Relaxed structures from a DFT study of AlMe3 adsorbed on bare C54-TiSi2(001)

They can include metastable forms and reference structures, such as a clean host or a free molecule. Learned potentials proposed many of the starting structures, and made any amorphous part.

A slab (1 Al, 3 C, 9 H, 64 Si and 32 Ti atoms), relaxed in r2SCAN+rVV10 with the first 48 atoms held:
109
Lattice="12.5473 0 0 -1.763 12.492 0 0 0 27" pbc="T T F"
Si 4.962 0.254 5
Ti 2.242 0.781 5
Si 12.07 1.307 5
Si 9.447 1.816 5
Ti 6.727 2.342 5
Si 4.008 2.869 5
Si 1.384 3.377 5
Ti 11.212 3.904 5
Si 8.493 4.43 5
Si 5.869 4.939 5
Ti 3.15 5.465 5
Si 0.43 5.992 5
Si 10.354 6.5 5
Ti 7.635 7.027 5
Si 4.915 7.553 5
Si 2.292 8.062 5
Ti -0.428 8.588 5
Si 9.4 9.115 5
Si 6.776 9.623 5
Ti 4.057 10.15 5
Si 1.337 10.676 5
Si -1.286 11.184 5
Ti 8.542 11.711 5
Si 5.822 12.238 5
Ti 0 0 7.127
Si 9.828 0.527 7.127
Si 7.204 1.035 7.127
Ti 4.485 1.562 7.127
Si 1.765 2.088 7.127
Si 11.689 2.596 7.127
Ti 8.97 3.123 7.127
Si 6.25 3.65 7.127
Si 3.627 4.158 7.127
Ti 0.907 4.684 7.127
Si 10.735 5.211 7.127
Si 8.112 5.719 7.127
Ti 5.392 6.246 7.127
Si 2.673 6.773 7.127
Si 0.049 7.281 7.127
Ti 9.877 7.808 7.127
Si 7.157 8.334 7.127
Si 4.534 8.842 7.127
Ti 1.815 9.369 7.127
Si -0.905 9.896 7.127
Si 9.019 10.404 7.127
Ti 6.299 10.931 7.127
Si 3.58 11.457 7.127
Si 0.956 11.965 7.127
Si 8.219 1.958 9.199
Si 5.204 2.758 9.195
Ti 2.648 3.138 9.246
Ti -0.88 6.247 9.241
Si 6.324 7.283 9.23
Ti 8.107 9.365 9.247
Si 3.544 0.589 9.346
Si 0.92 1.051 9.254
Ti 10.773 1.554 9.334
Si -0.049 3.695 9.265
Si 9.857 4.227 9.275
Ti 7.186 4.67 9.32
Si 4.444 5.238 9.297
Si 1.855 5.676 9.285
Si 8.947 6.792 9.305
Ti 3.609 7.796 9.282
Si 0.906 8.274 9.257
Si 10.84 8.795 9.287
Si 5.356 9.909 9.254
Si 2.757 10.397 9.305
Ti 0.045 10.913 9.348
Si 9.876 11.441 9.275
Ti 6.272 0.006 9.365
Si 7.241 11.905 9.361
Si 6.655 2.258 10.889
Si 10.179 3.07 11.317
Si 6.735 6.152 11.286
Si 11.283 0.069 11.415
Ti 0.353 2.366 11.363
Si 2.194 4.343 11.433
Si -0.425 4.946 11.376
Si 4.113 6.464 11.392
Ti 1.409 6.941 11.413
Si 11.22 7.489 11.433
Si 8.579 8.128 11.414
Ti 5.869 8.571 11.365
Si 3.15 9.162 11.426
Si 0.586 9.353 11.39
Ti 10.428 10.119 11.386
Si 5.403 11.054 11.403
Ti 2.069 11.652 11.409
Si -0.523 12.455 11.39
Si 3.138 1.951 11.478
Ti 9.434 5.525 11.516
Si 7.813 10.501 11.538
Ti 8.635 0.856 11.583
Ti 4.96 4.003 11.575
Si 5.944 0.369 12.136
Al 7.835 3.459 12.848
H 5.128 3.056 13.6
H 9.717 5.673 13.591
H 8.87 0.804 13.686
C 5.93 3.817 13.704
H 5.472 4.822 13.698
C 8.781 5.092 13.763
C 8.477 1.812 13.945
H 8.038 5.813 14.112
H 9.312 2.238 14.512
H 7.664 1.577 14.638
H 9.082 4.493 14.631
H 6.24 3.688 14.745

A slab (1 Al, 3 C, 9 H, 64 Si and 32 Ti atoms), relaxed in r2SCAN+rVV10 with the first 48 atoms held:
109
Lattice="12.5473 0 0 -1.763 12.492 0 0 0 27" pbc="T T F"
Si 4.962 0.254 5
Ti 2.242 0.781 5
Si 12.07 1.307 5
Si 9.447 1.816 5
Ti 6.727 2.342 5
Si 4.008 2.869 5
Si 1.384 3.377 5
Ti 11.212 3.904 5
Si 8.493 4.43 5
Si 5.869 4.939 5
Ti 3.15 5.465 5
Si 0.43 5.992 5
Si 10.354 6.5 5
Ti 7.635 7.027 5
Si 4.915 7.553 5
Si 2.292 8.062 5
Ti -0.428 8.588 5
Si 9.4 9.115 5
Si 6.776 9.623 5
Ti 4.057 10.15 5
Si 1.337 10.676 5
Si -1.286 11.184 5
Ti 8.542 11.711 5
Si 5.822 12.238 5
Ti 0 0 7.127
Si 9.828 0.527 7.127
Si 7.204 1.035 7.127
Ti 4.485 1.562 7.127
Si 1.765 2.088 7.127
Si 11.689 2.596 7.127
Ti 8.97 3.123 7.127
Si 6.25 3.65 7.127
Si 3.627 4.158 7.127
Ti 0.907 4.684 7.127
Si 10.735 5.211 7.127
Si 8.112 5.719 7.127
Ti 5.392 6.246 7.127
Si 2.673 6.773 7.127
Si 0.049 7.281 7.127
Ti 9.877 7.808 7.127
Si 7.157 8.334 7.127
Si 4.534 8.842 7.127
Ti 1.815 9.369 7.127
Si -0.905 9.896 7.127
Si 9.019 10.404 7.127
Ti 6.299 10.931 7.127
Si 3.58 11.457 7.127
Si 0.956 11.965 7.127
Ti 2.706 3.111 9.232
Si 9.884 4.179 9.245
Ti 11.653 6.254 9.233
Ti 8.083 9.372 9.243
Ti 4.516 12.49 9.245
Si 3.54 0.569 9.279
Si 0.895 1.103 9.3
Ti 10.746 1.562 9.336
Si 8.067 2.043 9.25
Si 5.43 2.532 9.286
Si -0.029 3.685 9.332
Ti 7.177 4.684 9.349
Si 4.475 5.206 9.255
Si 1.826 5.711 9.321
Si 8.927 6.836 9.281
Si 6.296 7.331 9.252
Ti 3.617 7.81 9.326
Si 0.917 8.255 9.304
Si 10.827 8.793 9.281
Si 5.353 9.943 9.283
Si 2.717 10.421 9.264
Si 9.887 11.432 9.262
Si 7.245 11.917 9.283
Ti 0.025 10.931 9.374
Si 2.469 4.349 11.34
Si 11.242 0.026 11.395
Ti 8.588 0.719 11.38
Si 3.269 1.868 11.395
Si 7.702 3.13 11.388
Si 10.202 3.062 11.354
Ti 5.107 3.902 11.364
Si -0.643 5.051 11.433
Ti 9.254 5.473 11.363
Si 6.655 6.242 11.392
Si 4.159 6.342 11.383
Si 11.071 7.457 11.418
Ti 5.773 8.653 11.385
Si 3.111 9.321 11.399
Si 0.579 9.382 11.409
Ti 10.422 10.109 11.382
Ti 2.182 11.739 11.384
Si -0.538 12.477 11.418
Si 5.847 1.183 11.471
Si 8.517 8.187 11.464
Si 7.691 10.541 11.471
Si 4.906 11.319 11.471
Ti 0.482 2.522 11.561
Ti 1.318 6.844 11.602
H 11.988 2.379 13.445
Al 1.539 4.487 13.596
H 0.63 7.354 13.552
C 0.213 2.963 13.987
C 1.18 6.495 13.988
H 2.088 6.889 14.454
H 0.777 2.244 14.589
H -0.433 3.528 14.675
H 3.874 4.818 14.66
H 3.377 3.126 14.802
H 0.494 6.241 14.809
C 3.023 4.159 14.865
H 2.729 4.342 15.905

A slab (1 Al, 3 C, 9 H, 64 Si and 32 Ti atoms), relaxed in r2SCAN+rVV10 with the first 48 atoms held:
109
Lattice="12.5473 0 0 -1.763 12.492 0 0 0 27" pbc="T T F"
Si 4.962 0.254 5
Ti 2.242 0.781 5
Si 12.07 1.307 5
Si 9.447 1.816 5
Ti 6.727 2.342 5
Si 4.008 2.869 5
Si 1.384 3.377 5
Ti 11.212 3.904 5
Si 8.493 4.43 5
Si 5.869 4.939 5
Ti 3.15 5.465 5
Si 0.43 5.992 5
Si 10.354 6.5 5
Ti 7.635 7.027 5
Si 4.915 7.553 5
Si 2.292 8.062 5
Ti -0.428 8.588 5
Si 9.4 9.115 5
Si 6.776 9.623 5
Ti 4.057 10.15 5
Si 1.337 10.676 5
Si -1.286 11.184 5
Ti 8.542 11.711 5
Si 5.822 12.238 5
Ti 0 0 7.127
Si 9.828 0.527 7.127
Si 7.204 1.035 7.127
Ti 4.485 1.562 7.127
Si 1.765 2.088 7.127
Si 11.689 2.596 7.127
Ti 8.97 3.123 7.127
Si 6.25 3.65 7.127
Si 3.627 4.158 7.127
Ti 0.907 4.684 7.127
Si 10.735 5.211 7.127
Si 8.112 5.719 7.127
Ti 5.392 6.246 7.127
Si 2.673 6.773 7.127
Si 0.049 7.281 7.127
Ti 9.877 7.808 7.127
Si 7.157 8.334 7.127
Si 4.534 8.842 7.127
Ti 1.815 9.369 7.127
Si -0.905 9.896 7.127
Si 9.019 10.404 7.127
Ti 6.299 10.931 7.127
Si 3.58 11.457 7.127
Si 0.956 11.965 7.127
Ti 6.264 0.012 9.233
Ti 2.69 3.125 9.245
Ti -0.876 6.243 9.243
Ti 8.102 9.361 9.233
Si 9.871 11.436 9.245
Si 3.54 0.591 9.286
Si 0.902 1.08 9.251
Ti 10.77 1.561 9.337
Si 8.074 2.02 9.3
Si 5.429 2.555 9.279
Si -0.038 3.698 9.283
Si 9.867 4.183 9.262
Si 4.49 5.194 9.264
Si 1.853 5.672 9.283
Si 8.927 6.822 9.281
Si 6.289 7.36 9.304
Ti 3.59 7.805 9.326
Si 0.911 8.284 9.252
Si 10.827 8.779 9.281
Si 5.38 9.905 9.321
Si 2.732 10.409 9.255
Ti 0.03 10.931 9.349
Si 7.235 11.93 9.332
Ti 7.181 4.685 9.374
Si 4.737 11.265 11.341
Si 11.316 0.061 11.353
Si 5.7 1.257 11.395
Ti 0.382 2.404 11.381
Si 7.744 3.138 11.418
Si 10.274 3.097 11.396
Ti 5.024 3.876 11.384
Ti 9.331 5.506 11.381
Si 6.626 6.234 11.409
Si 4.094 6.294 11.399
Ti 1.433 6.961 11.385
Si 8.685 8.157 11.417
Si 3.047 9.273 11.384
Si 0.552 9.373 11.392
Ti 10.5 10.141 11.363
Si 7.851 10.566 11.431
Ti 2.1 11.713 11.363
Si -0.495 12.486 11.388
Si 3.122 1.941 11.471
Si 2.301 4.297 11.471
Si -0.486 5.074 11.471
Si 11.237 7.428 11.464
Ti 8.487 0.601 11.562
Ti 5.892 8.774 11.603
H 9.533 0.746 13.441
H 6.587 8.27 13.549
Al 5.668 11.134 13.596
C 8.76 0.164 13.984
C 6.035 9.127 13.987
H 5.133 8.729 14.461
H 8.195 0.885 14.581
H 3.343 10.802 14.685
H 7.641 12.093 14.674
H 5.595 0.005 14.802
H 6.726 9.386 14.803
C 4.193 11.467 14.873
H 4.499 11.3 15.912

A slab (1 Al, 3 C, 9 H, 64 Si and 32 Ti atoms), relaxed in r2SCAN+rVV10 with the first 48 atoms held:
109
Lattice="12.5473 0 0 -1.763 12.492 0 0 0 27" pbc="T T F"
Si 4.962 0.254 5
Ti 2.242 0.781 5
Si 12.07 1.307 5
Si 9.447 1.816 5
Ti 6.727 2.342 5
Si 4.008 2.869 5
Si 1.384 3.377 5
Ti 11.212 3.904 5
Si 8.493 4.43 5
Si 5.869 4.939 5
Ti 3.15 5.465 5
Si 0.43 5.992 5
Si 10.354 6.5 5
Ti 7.635 7.027 5
Si 4.915 7.553 5
Si 2.292 8.062 5
Ti -0.428 8.588 5
Si 9.4 9.115 5
Si 6.776 9.623 5
Ti 4.057 10.15 5
Si 1.337 10.676 5
Si -1.286 11.184 5
Ti 8.542 11.711 5
Si 5.822 12.238 5
Ti 0 0 7.127
Si 9.828 0.527 7.127
Si 7.204 1.035 7.127
Ti 4.485 1.562 7.127
Si 1.765 2.088 7.127
Si 11.689 2.596 7.127
Ti 8.97 3.123 7.127
Si 6.25 3.65 7.127
Si 3.627 4.158 7.127
Ti 0.907 4.684 7.127
Si 10.735 5.211 7.127
Si 8.112 5.719 7.127
Ti 5.392 6.246 7.127
Si 2.673 6.773 7.127
Si 0.049 7.281 7.127
Ti 9.877 7.808 7.127
Si 7.157 8.334 7.127
Si 4.534 8.842 7.127
Ti 1.815 9.369 7.127
Si -0.905 9.896 7.127
Si 9.019 10.404 7.127
Ti 6.299 10.931 7.127
Si 3.58 11.457 7.127
Si 0.956 11.965 7.127
Si 0.894 1.083 9.249
Si 5.404 2.6 9.248
Ti 2.681 3.133 9.239
Ti -0.872 6.239 9.237
Si 3.539 0.598 9.275
Ti 10.751 1.564 9.331
Si 8.061 2.057 9.294
Si -0.041 3.7 9.286
Si 9.876 4.194 9.256
Ti 7.178 4.701 9.343
Si 4.461 5.205 9.263
Si 1.86 5.677 9.287
Si 8.936 6.816 9.274
Si 6.306 7.332 9.274
Ti 3.608 7.792 9.277
Si 0.916 8.275 9.254
Si 10.832 8.775 9.275
Ti 8.102 9.357 9.255
Si 5.365 9.917 9.301
Si 2.72 10.38 9.267
Ti 0.03 10.92 9.333
Si 9.888 11.447 9.253
Si 7.213 11.899 9.364
Ti 4.493 12.465 9.391
Si 5.72 1.467 11.335
Ti 2.087 11.721 11.345
Si 11.315 0.07 11.382
Ti 0.375 2.402 11.385
Si 10.267 3.091 11.385
Si 7.758 3.232 11.41
Ti 4.994 3.927 11.393
Ti 9.356 5.514 11.389
Si 6.626 6.203 11.4
Si 4.107 6.391 11.384
Ti 1.436 6.954 11.408
Si 11.285 7.45 11.441
Si 8.709 8.115 11.406
Ti 5.823 8.677 11.429
Si 3.099 9.169 11.364
Si 0.613 9.385 11.388
Ti 10.558 10.147 11.359
Si -0.5 12.483 11.375
Ti 8.592 0.755 11.466
Si 3.1 1.937 11.459
Si 2.282 4.307 11.454
Si -0.475 5.066 11.46
Si 7.982 10.53 11.474
Si 4.525 11.173 11.741
Al 6.444 10.919 13.312
C 3.391 11.653 13.38
H 2.287 11.885 13.375
H 8.66 1.225 13.581
H 5.579 0.027 13.893
H 5.862 8.401 13.899
H 3.463 10.774 14.025
C 8.597 0.241 14.091
C 6.112 9.328 14.446
H 9.552 0.156 14.618
H 7.815 0.411 14.839
H 7.012 9.081 15.017
H 5.285 9.478 15.146

A slab (64 Si and 32 Ti atoms), relaxed in r2SCAN+rVV10 with the first 48 atoms held:
96
Lattice="12.5473 0 0 -1.763 12.492 0 0 0 23" pbc="T T F"
Si 4.962 0.254 5
Ti 2.242 0.781 5
Si 12.07 1.307 5
Si 9.447 1.816 5
Ti 6.727 2.342 5
Si 4.008 2.869 5
Si 1.384 3.377 5
Ti 11.212 3.904 5
Si 8.493 4.43 5
Si 5.869 4.939 5
Ti 3.15 5.465 5
Si 0.43 5.992 5
Si 10.354 6.5 5
Ti 7.635 7.027 5
Si 4.915 7.553 5
Si 2.292 8.062 5
Ti -0.428 8.588 5
Si 9.4 9.115 5
Si 6.776 9.623 5
Ti 4.057 10.15 5
Si 1.337 10.676 5
Si -1.286 11.184 5
Ti 8.542 11.711 5
Si 5.822 12.238 5
Ti 0 0 7.127
Si 9.828 0.527 7.127
Si 7.204 1.035 7.127
Ti 4.485 1.562 7.127
Si 1.765 2.088 7.127
Si 11.689 2.596 7.127
Ti 8.97 3.123 7.127
Si 6.25 3.65 7.127
Si 3.627 4.158 7.127
Ti 0.907 4.684 7.127
Si 10.735 5.211 7.127
Si 8.112 5.719 7.127
Ti 5.392 6.246 7.127
Si 2.673 6.773 7.127
Si 0.049 7.281 7.127
Ti 9.877 7.808 7.127
Si 7.157 8.334 7.127
Si 4.534 8.842 7.127
Ti 1.815 9.369 7.127
Si -0.905 9.896 7.127
Si 9.019 10.404 7.127
Ti 6.299 10.931 7.127
Si 3.58 11.457 7.127
Si 0.956 11.965 7.127
Si 0.894 1.071 9.249
Si 8.166 1.985 9.21
Si 5.303 2.643 9.234
Ti 2.674 3.135 9.247
Si 4.481 5.204 9.245
Ti 11.657 6.248 9.245
Ti 8.116 9.346 9.232
Si 5.376 9.91 9.248
Si 3.543 0.598 9.339
Si -0.066 3.715 9.286
Si 9.906 4.186 9.285
Ti 7.211 4.65 9.349
Si 1.84 5.669 9.268
Si 8.954 6.793 9.297
Si 6.341 7.251 9.256
Ti 3.61 7.813 9.325
Si 0.921 8.293 9.254
Si 10.843 8.792 9.293
Si 2.732 10.437 9.274
Ti 0.035 10.927 9.342
Si 9.885 11.422 9.265
Si 7.262 11.87 9.289
Ti 6.276 0.029 9.38
Ti 10.746 1.561 9.366
Si 6.87 2.537 11.12
Ti 0.246 2.373 11.347
Ti 5.823 8.556 11.349
Si 1.275 0.001 11.38
Si 11.319 0.043 11.386
Ti 8.574 0.624 11.422
Si 9.594 3.016 11.371
Ti 4.78 3.898 11.392
Si 2.05 4.29 11.43
Ti 9.523 5.593 11.441
Si 6.732 6.119 11.377
Si 4.22 6.371 11.355
Ti 1.517 6.97 11.363
Si 8.526 8.165 11.446
Si 3.083 9.295 11.401
Si 0.552 9.368 11.392
Ti 10.429 10.102 11.389
Si 5.112 11.003 11.413
Ti 2.148 11.735 11.401
Si 2.942 1.965 11.543
Si -0.391 5.059 11.473
Si 11.366 7.458 11.473
Si 7.711 10.514 11.462
Si 5.995 0.563 12.119

A slab (1 Al, 3 C, 9 H, 64 Si and 32 Ti atoms), relaxed in rev-vdW-DF2 with the first 48 atoms held:
109
Lattice="12.6175 0 0 -1.7729 12.5619 0 0 0 27.1512" pbc="T T F"
Si 4.99 0.255 5.028
Ti 2.255 0.785 5.028
Si 12.138 1.314 5.028
Si 9.5 1.826 5.028
Ti 6.765 2.355 5.028
Si 4.03 2.885 5.028
Si 1.392 3.396 5.028
Ti 11.275 3.926 5.028
Si 8.541 4.455 5.028
Si 5.902 4.967 5.028
Ti 3.168 5.496 5.028
Si 0.432 6.026 5.028
Si 10.412 6.536 5.028
Ti 7.678 7.066 5.028
Si 4.942 7.595 5.028
Si 2.305 8.107 5.028
Ti -0.43 8.636 5.028
Si 9.453 9.166 5.028
Si 6.814 9.677 5.028
Ti 4.08 10.207 5.028
Si 1.344 10.736 5.028
Si -1.293 11.247 5.028
Ti 8.59 11.777 5.028
Si 5.855 12.306 5.028
Ti 0 0 7.167
Si 9.883 0.53 7.167
Si 7.244 1.041 7.167
Ti 4.51 1.571 7.167
Si 1.775 2.1 7.167
Si 11.755 2.611 7.167
Ti 9.02 3.141 7.167
Si 6.285 3.67 7.167
Si 3.647 4.181 7.167
Ti 0.912 4.71 7.167
Si 10.795 5.24 7.167
Si 8.157 5.751 7.167
Ti 5.422 6.281 7.167
Si 2.688 6.811 7.167
Si 0.049 7.322 7.167
Ti 9.932 7.852 7.167
Si 7.197 8.381 7.167
Si 4.559 8.892 7.167
Ti 1.825 9.421 7.167
Si -0.91 9.951 7.167
Si 9.069 10.462 7.167
Ti 6.334 10.992 7.167
Si 3.6 11.521 7.167
Si 0.961 12.032 7.167
Si 5.229 2.759 9.247
Si 0.926 1.049 9.305
Si 8.271 1.981 9.253
Ti 2.664 3.152 9.301
Si -0.041 3.706 9.308
Si 9.906 4.237 9.332
Si 1.857 5.709 9.333
Ti -0.882 6.282 9.303
Si 6.351 7.317 9.283
Ti 3.625 7.845 9.336
Si 0.916 8.333 9.309
Si 10.886 8.853 9.333
Ti 8.148 9.419 9.297
Si 5.394 9.967 9.304
Si 2.765 10.46 9.346
Si 9.933 11.513 9.326
Ti 6.306 0.006 9.415
Si 3.58 0.584 9.389
Ti 10.838 1.562 9.376
Ti 7.231 4.692 9.367
Si 4.478 5.273 9.35
Si 9.008 6.831 9.355
Ti 0.042 10.976 9.395
Si 7.276 11.975 9.406
Si 6.697 2.28 10.948
Ti 0.38 2.376 11.41
Si 10.236 3.056 11.385
Si -0.42 4.934 11.431
Si 6.776 6.168 11.353
Ti 5.897 8.612 11.412
Ti 10.462 10.182 11.437
Si 11.347 0.099 11.479
Si 3.222 1.938 11.526
Si 2.218 4.388 11.491
Si 4.126 6.507 11.459
Ti 1.403 6.991 11.455
Si 11.241 7.56 11.49
Si 8.609 8.173 11.48
Si 3.166 9.234 11.485
Si 0.565 9.425 11.457
Si 5.371 11.097 11.488
Ti 2.089 11.717 11.459
Si -0.518 12.507 11.457
Ti 8.666 0.846 11.626
Ti 4.99 4.029 11.626
Ti 9.482 5.539 11.558
Si 7.829 10.592 11.585
Si 5.955 0.387 12.214
Al 7.874 3.47 12.92
H 5.14 3.08 13.632
H 9.756 5.724 13.619
H 8.911 0.806 13.73
C 5.955 3.836 13.765
H 5.511 4.857 13.759
C 8.834 5.112 13.822
C 8.512 1.815 14.014
H 8.079 5.822 14.191
H 9.354 2.237 14.591
H 7.694 1.566 14.71
H 9.18 4.518 14.687
H 6.244 3.683 14.817

A slab (1 Al, 3 C, 9 H, 64 Si and 32 Ti atoms), relaxed in vdW-DF2 with the first 48 atoms held:
109
Lattice="12.8861 0 0 -1.8106 12.8293 0 0 0 27.729" pbc="T T F"
Si 5.096 0.261 5.135
Ti 2.303 0.802 5.135
Si 12.396 1.342 5.135
Si 9.702 1.865 5.135
Ti 6.909 2.405 5.135
Si 4.116 2.946 5.135
Si 1.421 3.468 5.135
Ti 11.515 4.009 5.135
Si 8.722 4.55 5.135
Si 6.028 5.072 5.135
Ti 3.235 5.613 5.135
Si 0.442 6.154 5.135
Si 10.634 6.676 5.135
Ti 7.841 7.217 5.135
Si 5.048 7.757 5.135
Si 2.354 8.28 5.135
Ti -0.44 8.82 5.135
Si 9.654 9.361 5.135
Si 6.959 9.883 5.135
Ti 4.166 10.424 5.135
Si 1.373 10.964 5.135
Si -1.321 11.486 5.135
Ti 8.773 12.027 5.135
Si 5.979 12.568 5.135
Ti 0 0 7.319
Si 10.093 0.541 7.319
Si 7.399 1.063 7.319
Ti 4.606 1.604 7.319
Si 1.813 2.144 7.319
Si 12.005 2.666 7.319
Ti 9.212 3.207 7.319
Si 6.419 3.749 7.319
Si 3.725 4.27 7.319
Ti 0.931 4.811 7.319
Si 11.025 5.352 7.319
Si 8.331 5.873 7.319
Ti 5.538 6.415 7.319
Si 2.745 6.956 7.319
Si 0.05 7.478 7.319
Ti 10.144 8.019 7.319
Si 7.35 8.559 7.319
Si 4.656 9.081 7.319
Ti 1.864 9.622 7.319
Si -0.929 10.163 7.319
Si 9.262 10.685 7.319
Ti 6.469 11.226 7.319
Si 3.677 11.766 7.319
Si 0.982 12.288 7.319
Si 1.877 5.851 9.423
Si 5.626 10.152 9.448
Si 0.969 1.041 9.467
Si 8.312 2.158 9.488
Si 5.43 2.695 9.475
Ti 2.777 3.199 9.538
Si -0.008 3.757 9.471
Ti 7.348 4.774 9.5
Si 4.551 5.433 9.507
Ti -0.844 6.406 9.486
Si 6.572 7.352 9.473
Ti 3.734 8.081 9.529
Si 11.062 9.058 9.509
Si 2.741 10.735 9.477
Si 7.442 12.254 9.522
Ti 6.421 0.01 9.581
Si 3.656 0.614 9.564
Ti 11.04 1.61 9.564
Si 10.121 4.356 9.584
Si 9.293 6.908 9.578
Si 1.008 8.566 9.582
Ti 8.307 9.599 9.644
Ti 0.039 11.203 9.568
Si 10.081 11.772 9.552
Si 6.83 2.461 11.408
Ti 6.15 8.723 11.539
Si 4.142 10.328 11.489
Ti 8.82 0.855 11.635
Ti 0.334 2.367 11.57
Si 10.419 3.074 11.62
Ti 4.821 4.081 11.604
Si -0.004 4.971 11.61
Ti 1.599 7.045 11.591
Si 11.741 7.981 11.599
Ti 10.828 10.457 11.646
Si -0.597 12.769 11.639
Si 11.57 0.078 11.718
Si 6.648 6.102 11.668
Si 4.288 6.741 11.704
Si 6.722 11.222 11.744
Ti 2.215 12.01 11.664
Si 0.828 9.586 11.813
Si 3.154 1.702 11.853
Ti 10.283 5.723 11.907
Si 8.578 7.659 11.853
Si 2.294 3.917 12.195
Si 6.409 0.038 12.299
Si 8.481 9.824 12.665
H 10.789 6.439 13.903
Al 10.061 3.564 14.168
H -0.256 2.892 14.297
C 10.203 5.632 14.386
H 7.469 3.541 14.503
H 9.233 6.059 14.653
H 11.594 1.542 14.794
C 11.706 2.631 14.835
H 8.113 1.942 14.872
C 8.318 3.015 14.954
H 10.767 5.511 15.322
H 11.893 2.89 15.885
H 8.316 3.253 16.025

A slab (1 Al, 3 C, 9 H, 64 Si and 32 Ti atoms), relaxed in optB88-vdW with the first 48 atoms held:
109
Lattice="12.6778 0 0 -1.7814 12.6219 0 0 0 27.2808" pbc="T T F"
Si 5.014 0.257 5.052
Ti 2.265 0.789 5.052
Si 12.195 1.321 5.052
Si 9.545 1.835 5.052
Ti 6.797 2.366 5.052
Si 4.05 2.899 5.052
Si 1.398 3.412 5.052
Ti 11.329 3.945 5.052
Si 8.581 4.476 5.052
Si 5.93 4.99 5.052
Ti 3.183 5.522 5.052
Si 0.434 6.054 5.052
Si 10.462 6.568 5.052
Ti 7.714 7.1 5.052
Si 4.966 7.632 5.052
Si 2.316 8.146 5.052
Ti -0.433 8.677 5.052
Si 9.498 9.21 5.052
Si 6.847 9.723 5.052
Ti 4.099 10.256 5.052
Si 1.351 10.787 5.052
Si -1.299 11.3 5.052
Ti 8.631 11.833 5.052
Si 5.883 12.365 5.052
Ti 0 0 7.201
Si 9.93 0.532 7.201
Si 7.279 1.046 7.201
Ti 4.532 1.578 7.201
Si 1.783 2.11 7.201
Si 11.811 2.623 7.201
Ti 9.063 3.156 7.201
Si 6.315 3.688 7.201
Si 3.665 4.201 7.201
Ti 0.916 4.733 7.201
Si 10.847 5.265 7.201
Si 8.196 5.779 7.201
Ti 5.448 6.311 7.201
Si 2.701 6.843 7.201
Si 0.049 7.357 7.201
Ti 9.98 7.889 7.201
Si 7.231 8.421 7.201
Si 4.581 8.934 7.201
Ti 1.834 9.466 7.201
Si -0.914 9.999 7.201
Si 9.113 10.512 7.201
Ti 6.364 11.045 7.201
Si 3.617 11.576 7.201
Si 0.966 12.089 7.201
Si 0.932 1.057 9.344
Si 8.29 2.015 9.296
Si 5.274 2.745 9.29
Ti 2.687 3.161 9.337
Ti -0.88 6.312 9.321
Si 6.382 7.331 9.335
Si 5.408 9.993 9.348
Si 3.599 0.581 9.41
Ti 10.896 1.587 9.406
Si -0.03 3.738 9.356
Si 9.953 4.24 9.364
Ti 7.262 4.706 9.389
Si 4.507 5.288 9.376
Si 1.866 5.73 9.373
Si 9.068 6.847 9.35
Ti 3.643 7.892 9.411
Si 0.911 8.378 9.351
Si 10.921 8.889 9.392
Ti 8.164 9.49 9.441
Si 2.773 10.537 9.396
Si 9.934 11.571 9.414
Si 7.36 12.13 9.373
Ti 4.56 12.614 9.428
Ti 0.026 11.03 9.451
Si 6.681 2.187 11.027
Si 6.223 11.188 11.327
Ti 0.404 2.408 11.443
Si 10.367 3.089 11.419
Si 6.776 6.14 11.397
Si 3.288 1.904 11.545
Si 2.254 4.396 11.533
Si -0.429 5.017 11.49
Si 4.138 6.462 11.492
Ti 1.425 7.026 11.482
Si 11.347 7.545 11.545
Si 8.672 7.961 11.49
Ti 5.938 8.621 11.479
Si 0.714 9.48 11.509
Ti 10.552 10.229 11.501
Ti 2.092 11.827 11.521
Si -0.584 12.595 11.504
Si 11.362 0.088 11.578
Ti 5.036 4.007 11.625
Ti 9.528 5.527 11.568
Si 3.293 9.455 11.553
Ti 8.766 0.993 11.69
Si 6.219 0.026 12.127
Si 8.113 10.054 12.331
Al 7.865 3.47 12.96
H 5.032 3.291 13.633
H 9.802 5.646 13.64
H 9.078 0.843 13.761
C 5.99 3.827 13.861
C 8.853 5.089 13.851
C 8.578 1.807 14.027
H 5.757 4.87 14.118
H 8.133 5.84 14.2
H 9.35 2.291 14.644
H 7.752 1.493 14.678
H 9.163 4.504 14.732
H 6.245 3.331 14.811

The free adsorbate (1 Al, 3 C and 9 H atoms), relaxed in optB88-vdW:
13
pbc="F F F"
Al 0 0.001 -0.001
C -1.916 -0.386 -0.157
H -2.152 -1.378 0.254
H -2.228 -0.418 -1.212
H -2.554 0.344 0.356
C 0.606 1.553 1.033
H 0.234 1.511 2.067
H 0.205 2.486 0.609
H 1.697 1.652 1.076
C 1.31 -1.168 -0.876
H 1.999 -1.606 -0.139
H 0.857 -1.994 -1.437
H 1.942 -0.598 -1.573

The free adsorbate (2 Al, 6 C and 18 H atoms), relaxed in optB88-vdW:
26
pbc="F F F"
Al -0.74 0.05 1.067
C -2.34 1.17 1.228
H -2.537 1.751 0.317
H -3.237 0.567 1.428
H -2.251 1.886 2.056
C -0.093 -1.114 2.508
H 0.135 -0.542 3.418
H 0.819 -1.662 2.237
H -0.846 -1.863 2.791
C 0.816 1.413 0.498
H 1.878 1.445 0.202
H 0.35 2.332 0.122
H 0.902 1.518 1.593
Al 0.753 -0.064 -1.056
C 2.267 -1.295 -0.851
H 2.292 -1.783 0.132
H 3.229 -0.777 -0.977
H 2.243 -2.093 -1.606
C 0.417 0.96 -2.692
H 0.275 0.301 -3.56
H -0.479 1.59 -2.614
H 1.26 1.622 -2.935
C -1.079 -1.121 -0.698
H -1.571 -1.785 0.033
H -0.593 -1.861 -1.356
H -1.874 -0.644 -1.284
